Relaxed crystal structures

Ba2AgO2Br2 (I4/mmm), relaxed in r2SCAN+rVV10:
{"group": "I4/mmm", "cell": {"a": 4.317, "c": 16.958}, "sites": [["Ag", "2a", 0, 0, 0], ["Ba", "4e", 0, 0, 0.3947], ["O", "4c", 0, 0.5, 0], ["Br", "4e", 0, 0, 0.1852]]}

Ca2AgO2Cl2 (I4/mmm), relaxed in r2SCAN+rVV10:
{"group": "I4/mmm", "cell": {"a": 4.101, "c": 14.527}, "sites": [["Ag", "2a", 0, 0, 0], ["Ca", "4e", 0, 0, 0.392], ["O", "4c", 0, 0.5, 0], ["Cl", "4e", 0, 0, 0.1918]]}

Ba2CuO2Br2 (I4/mmm), relaxed in r2SCAN+rVV10:
{"group": "I4/mmm", "cell": {"a": 4.122, "c": 17.607}, "sites": [["Cu", "2a", 0, 0, 0], ["Ba", "4e", 0, 0, 0.3975], ["O", "4c", 0, 0.5, 0], ["Br", "4e", 0, 0, 0.1831]]}

Ca2AgO2Br2 (I4/mmm), relaxed in r2SCAN+rVV10:
{"group": "I4/mmm", "cell": {"a": 4.108, "c": 15.881}, "sites": [["Ag", "2a", 0, 0, 0], ["Ca", "4e", 0, 0, 0.4014], ["O", "4c", 0, 0.5, 0], ["Br", "4e", 0, 0, 0.1842]]}

Ba2AgO2Cl2 (I4/mmm), relaxed in r2SCAN+rVV10:
{"group": "I4/mmm", "cell": {"a": 4.271, "c": 16.151}, "sites": [["Ag", "2a", 0, 0, 0], ["Ba", "4e", 0, 0, 0.3883], ["O", "4c", 0, 0.5, 0], ["Cl", "4e", 0, 0, 0.1861]]}
